Relaxed structures from a DFT study of the aqueous equilibrium [Ce(SO4)(H2O)7]⁺ ⇌ [Ce(SO4)(OH)(H2O)6] + H⁺; ligand, in any protonation state: sulfate

They can include metastable forms and fragments. Learned potentials proposed many of the starting structures.

A dissolved species (1 Ce, 11 H, 10 O and 1 S atoms, doublet), relaxed in B3LYP-D4 in a continuum of water:
23
pbc="F F F"
Ce 0.662 -0.661 -0.247
O 1.534 1.496 0.603
S 0.74 2.666 1.136
O -0.367 2.921 0.159
O 1.607 3.84 1.262
O 0.165 2.261 2.445
O -0.885 -2.633 0.434
O 2.466 -1.894 -0.312
O 0.309 -0.479 2.323
O 0.353 1.276 -2.006
O -0.148 -1.616 -2.54
O -1.717 0.505 0.093
H 0.074 2.031 -1.439
H -0.342 -2.566 -2.551
H 3.255 -2.446 -0.35
H -0.486 -0.917 2.663
H -1.472 1.458 0.154
H -1.826 -2.492 0.238
H 0.198 0.483 2.528
H -0.936 -1.192 -2.916
H -0.362 1.156 -2.65
H -0.671 -3.493 0.04
H -2.153 0.297 0.933

A dissolved species with 12 outer waters (1 Ce, 37 H, 23 O and 1 S atoms, doublet), relaxed in B3LYP-D4 in a continuum of water:
62
pbc="F F F"
Ce 0.704 -0.984 -0.563
O 2.765 -1.834 0.541
S 3.456 -1.443 1.818
O 4.485 -2.426 2.16
O 2.401 -1.38 2.883
O 4.042 -0.088 1.62
O 2.681 0.782 -0.705
O 2.215 -1.596 -2.583
O 0.149 -2.59 1.465
O -1.751 -0.297 -0.24
O 0.134 0.889 -2.344
O 0.64 0.416 1.698
O -0.451 -2.83 -1.496
H -0.234 0.6 2.129
H 1.757 -2.267 -3.142
H 2.526 1.745 -0.604
H -0.005 1.77 -1.903
H -0.447 -3.596 -0.903
H -2.349 -0.727 -0.89
H 0.787 -2.356 2.166
H 1.125 -0.175 2.315
H -0.748 -2.364 1.812
H -2.038 0.644 -0.103
H -0.7 0.695 -2.8
H 3.275 0.551 0.041
H 2.364 -0.816 -3.166
O 2.308 3.473 -0.011
H 2.937 4.178 -0.224
H 2.501 3.188 0.919
O -4.66 3.466 -0.335
H -5.2 3.712 0.432
H -5.233 2.885 -0.86
O -2.405 -1.718 2
H -3.063 -2.366 1.661
H -2.208 -1.171 1.201
O -1.763 1.041 2.823
H -2.062 1.524 2.018
H -2.22 0.181 2.785
O -2.297 2.244 0.394
H -1.563 2.716 -0.065
H -3.136 2.688 0.128
O 2.627 2.244 2.388
H 1.781 1.78 2.197
H 3.279 1.544 2.165
O 2.333 0.786 -4.002
H 2.071 0.729 -4.933
H 1.498 0.959 -3.508
O 0.665 -3.539 -3.757
H 0.149 -3.321 -2.915
H 0.11 -3.23 -4.488
O -2.974 -2.227 -1.714
H -2.002 -2.523 -1.709
H -3.291 -2.327 -2.624
O 2.572 0.582 4.864
H 2.6 1.355 4.271
H 2.551 -0.17 4.233
O -0.176 3.245 -1.046
H 0.708 3.424 -0.637
H -0.367 4.009 -1.611
O -4.067 -3.42 0.523
H -3.764 -3.026 -0.332
H -5.018 -3.239 0.56

A dissolved species with 12 outer waters (1 Ce, 37 H, 23 O and 1 S atoms, doublet), relaxed in B3LYP-D4 in a continuum of water:
62
pbc="F F F"
Ce -0.758 -0.849 -0.537
O 1.17 -1.911 0.758
S 1.967 -1.533 1.979
O 2.956 -2.57 2.268
O 1.004 -1.369 3.108
O 2.627 -0.224 1.7
O 1.086 1.004 -0.149
O 0.921 -1.189 -2.489
O -1.7 -2.757 1.036
O -3.2 0.096 -0.142
O -1.275 0.964 -2.256
O -0.993 0.099 1.994
O -1.912 -2.247 -2.036
H -1.86 -0.215 2.323
H 0.399 -1.306 -3.321
H 0.602 1.75 0.283
H -0.605 1.307 -2.897
H -1.976 -3.19 -1.823
H -3.727 -0.232 -0.915
H -0.977 -2.946 1.654
H -0.315 -0.381 2.531
H -2.406 -2.346 1.583
H -3.135 1.075 -0.234
H -1.687 1.742 -1.822
H 1.703 0.654 0.542
H 1.511 -0.409 -2.614
O -4.313 -1.185 -2.246
H -4.342 -0.679 -3.072
H -3.415 -1.644 -2.245
O 1.159 3.917 3.029
H 1.719 3.138 3.292
H 0.768 4.239 3.855
O 2.626 1.011 -2.399
H 2.147 1.167 -1.551
H 3.393 0.436 -2.159
O 2.693 1.761 3.653
H 2.289 1.265 4.4
H 2.689 1.101 2.924
O 0.588 1.878 -4.055
H 0.527 1.371 -4.879
H 1.423 1.576 -3.633
O -3.503 -1.062 2.259
H -3.656 -0.591 1.403
H -4.334 -1.04 2.755
O -0.526 2.687 1.283
H 0.013 3.196 1.939
H -0.749 1.829 1.715
O -0.896 -1.782 -4.418
H -1.378 -2 -3.559
H -1.354 -1.007 -4.776
O -2.519 2.739 -0.536
H -1.837 2.919 0.157
H -3.062 3.538 -0.612
O 1.51 -0.031 5.449
H 0.642 0.232 5.788
H 1.316 -0.57 4.645
O 4.543 -0.78 -1.538
H 3.977 -1.587 -1.453
H 5.249 -1.03 -2.153
O 2.753 -2.885 -1.34
H 2.129 -2.442 -1.958
H 2.312 -2.704 -0.483

A dissolved species with 12 outer waters (1 Ce, 33 H, 21 O and 1 S atoms, doublet), relaxed in B3LYP-D4 in a continuum of water:
56
pbc="F F F"
Ce -0.23 0.741 -1.142
O 0.509 2.601 0.67
S 1.737 1.884 1.142
O 2.02 0.889 0.052
O 1.419 1.126 2.385
O 2.861 2.793 1.349
O 0.868 -1.509 -1.668
O 0.221 1.676 -3.043
O -2.294 -0.846 -1.424
O -0.977 -0.014 1.351
O -2.282 2.269 -0.991
H -0.298 0.337 1.963
H -2.895 1.957 -1.696
H 0.375 2.122 -3.893
H -1.983 -1.787 -1.327
H 0.208 -2.229 -1.531
H -2.898 -0.703 -0.677
H -1.795 0.515 1.523
H 1.658 -1.788 -1.143
H -2.73 2.102 -0.129
O 4.498 -0.058 -0.73
H 3.659 0.424 -0.561
H 4.222 -0.982 -0.553
O 2.999 -2.332 -0.12
H 2.664 -2.128 0.794
H 3.175 -3.285 -0.131
O -0.648 -2.677 1.663
H -1.18 -3.055 2.379
H -0.924 -1.727 1.594
O -1.32 3.57 2.546
H -0.914 3.195 3.36
H -0.667 3.333 1.85
O 0.158 2.307 4.555
H -0.306 1.597 5.025
H 0.658 1.851 3.839
O -3.603 1.014 -3.083
H -3.24 0.187 -2.701
H -4.565 0.898 -3.064
O 5.382 1.384 1.545
H 5.218 0.794 0.777
H 4.574 1.932 1.575
O -1.157 -3.225 -0.989
H -1.464 -4.126 -1.248
H -1.029 -3.218 -0.011
O 1.943 -1.699 2.3
H 1.794 -0.731 2.335
H 1.049 -2.087 2.177
O -3.042 1.741 1.6
H -2.524 2.463 2.052
H -3.895 1.679 2.054
O -2.013 -5.705 -1.825
H -1.625 -6.441 -1.326
H -2.971 -5.826 -1.731
O 0.705 3.017 -5.559
H 1.01 2.394 -6.237
H -0.115 3.384 -5.924

A dissolved species with 12 outer waters (1 Ce, 33 H, 21 O and 1 S atoms, doublet), relaxed in B3LYP-D4 in a continuum of water:
56
pbc="F F F"
Ce -0.511 1.009 -0.1
O 0.293 2.537 1.889
S 1.634 1.908 2.147
O 1.662 0.747 1.178
O 1.72 1.415 3.53
O 2.721 2.845 1.841
O 0.985 -0.406 -1.706
O 0.067 2.742 -1.437
O -2.129 -0.395 -1.603
O -0.902 -0.999 1.57
O -2.705 1.82 0.894
H -0.716 -0.812 2.523
H -3.425 1.174 0.682
H 0.997 3.03 -1.335
H -1.767 -0.295 -2.516
H 0.492 -0.461 -2.557
H -2.064 -1.365 -1.423
H -1.782 -1.444 1.538
H 0.919 -1.293 -1.264
H -2.605 1.841 1.876
O -3.291 -2.313 1.153
H -3.615 -3.001 1.753
H -2.9 -2.782 0.378
O 3.183 -3.208 0.545
H 3.332 -3.563 1.434
H 3.527 -2.275 0.576
O 0.624 -2.582 -0.14
H 0.229 -2.068 0.601
H 1.513 -2.894 0.168
O -0.34 2.527 -4.01
H -1.137 3.034 -4.224
H -0.198 2.652 -3.012
O 3.973 -0.607 0.572
H 3.168 -0.145 0.903
H 4.033 -0.273 -0.349
O 3.499 0.628 -1.896
H 2.595 0.223 -1.924
H 3.888 0.472 -2.77
O -4.447 -0.069 -0.049
H -4.216 -0.873 0.467
H -3.826 -0.121 -0.806
O 2.942 3.228 -0.971
H 3.193 2.343 -1.315
H 2.921 3.12 0.003
O -1.883 -3.091 -1.05
H -0.927 -3.139 -0.811
H -2.034 -3.759 -1.735
O -0.663 -0.119 -3.89
H -0.738 -0.553 -4.752
H -0.572 0.861 -4.063
O -1.904 2.065 3.519
H -1.082 2.358 3.066
H -1.637 1.206 3.901
O -0.368 -0.261 4.138
H -0.173 -0.904 4.835
H 0.447 0.286 4.03

A dissolved species with 12 outer waters (1 Ce, 39 H, 24 O and 1 S atoms, doublet), relaxed in B3LYP-D4 in a continuum of water:
65
pbc="F F F"
Ce 0.579 -0.467 0.054
O 2.198 -0.713 1.907
S 2.648 0.122 3.073
O 3.601 -0.633 3.89
O 1.435 0.483 3.869
O 3.271 1.363 2.529
O 2.106 1.578 0.07
O 1.691 -0.398 -2.293
O -0.587 -2.109 1.839
O -2.808 -0.295 1.322
O -0.7 1.459 -1.275
O -0.456 1.044 1.916
O -1.447 -1.369 -0.922
H -1.347 0.626 1.971
H 1.11 -1.004 -2.815
H 1.882 2.491 -0.23
H -0.856 2.228 -0.672
H -1.67 -2.273 -0.656
H -2.435 -0.631 0.473
H -0.229 -2.114 2.766
H 0.036 0.867 2.752
H -1.479 -1.732 1.937
H -3.536 0.298 1.037
H -1.582 1.185 -1.616
H 2.563 1.666 0.937
H 1.59 0.493 -2.701
O 1.829 -2.68 -0.323
H 1.356 -3.369 -0.863
H 2.09 -3.117 0.501
O -3.075 0.304 -2.05
H -3.28 0.106 -2.975
H -2.548 -0.478 -1.685
O 0.272 -1.95 4.407
H 0.646 -1.037 4.352
H -0.489 -1.88 5.003
O -0.266 -2.085 -3.207
H -0.804 -1.767 -2.421
H -0.816 -1.943 -3.992
O 1.106 2.208 -3.096
H 0.318 1.984 -2.533
H 0.761 2.362 -3.988
O 1.393 4.066 -0.883
H 1.269 3.685 -1.774
H 0.514 4.005 -0.451
O -0.916 3.444 0.577
H -0.748 2.731 1.232
H -1.882 3.65 0.629
O -4.558 1.403 -0.067
H -5.512 1.262 -0.163
H -4.141 1.019 -0.88
O 4.36 -0.721 -1.497
H 4.897 -0.465 -2.262
H 3.43 -0.635 -1.804
O -1.19 -4.468 0.493
H -0.962 -3.669 1.026
H -2.158 -4.512 0.505
O 0.366 -4.411 -1.788
H 0.052 -3.717 -2.408
H -0.315 -4.46 -1.076
O -3.609 3.91 0.535
H -4.005 3.028 0.325
H -3.997 4.164 1.386
O 5.398 0.701 0.721
H 4.951 0.237 -0.02
H 4.683 0.933 1.347

A dissolved species with 12 outer waters (1 Ce, 39 H, 24 O and 1 S atoms, doublet), relaxed in B3LYP-D4 in a continuum of water:
65
pbc="F F F"
Ce 0.253 -0.58 -0.815
O 2.087 -0.914 0.951
S 2.348 -0.106 2.194
O 3.25 -0.849 3.085
O 1.03 0.13 2.852
O 2.944 1.186 1.775
O 2.056 1.318 -0.937
O 1.426 -1.053 -3.086
O -0.63 -1.684 1.399
O -3.14 0.532 0.14
O -0.598 1.271 -2.465
O -0.587 1.291 0.77
O -1.898 -1.029 -1.7
H -1.554 1.08 0.761
H 0.65 -1.258 -3.662
H 1.724 2.244 -0.991
H -0.863 2.177 -2.17
H -2.255 -1.869 -1.364
H -2.749 0.043 -0.637
H -0.245 -1.161 2.128
H -0.251 1.076 1.661
H -1.604 -1.714 1.547
H -3.475 1.395 -0.199
H -1.424 0.85 -2.753
H 2.529 1.3 -0.078
H 1.816 -0.244 -3.451
O 0.289 -3.168 -1.029
H 0.364 -3.581 -1.926
H 1.033 -3.505 -0.472
O -1.273 3.783 -1.625
H -1.34 4.422 -2.35
H -0.393 3.956 -1.197
O 1.217 3.951 -0.643
H 1.779 4.655 -1
H 1.399 3.925 0.341
O -3.376 -1.921 1.458
H -3.223 -2.557 0.728
H -3.514 -1.054 1.02
O -3.77 3.098 -0.632
H -2.888 3.394 -0.959
H -4.371 3.227 -1.381
O -1.027 -1.775 -4.082
H -1.569 -1.445 -4.813
H -1.46 -1.466 -3.223
O 0.482 1.632 5.047
H 0.736 1.024 4.311
H -0.114 1.114 5.61
O -0.612 3.533 3.404
H -0.32 2.845 4.053
H -1.253 3.082 2.834
O 0.122 -4.195 -3.546
H -0.327 -3.382 -3.882
H 0.953 -4.246 -4.043
O 2.303 -3.641 0.752
H 2.323 -2.668 0.911
H 3.179 -3.852 0.395
O 1.746 3.691 1.957
H 0.901 3.634 2.464
H 2.126 2.784 1.973
O 5.412 -2.2 1.953
H 5.436 -3.055 2.406
H 4.646 -1.731 2.354
O -2.37 -3.746 -0.426
H -2.684 -4.358 -1.108
H -1.403 -3.64 -0.589
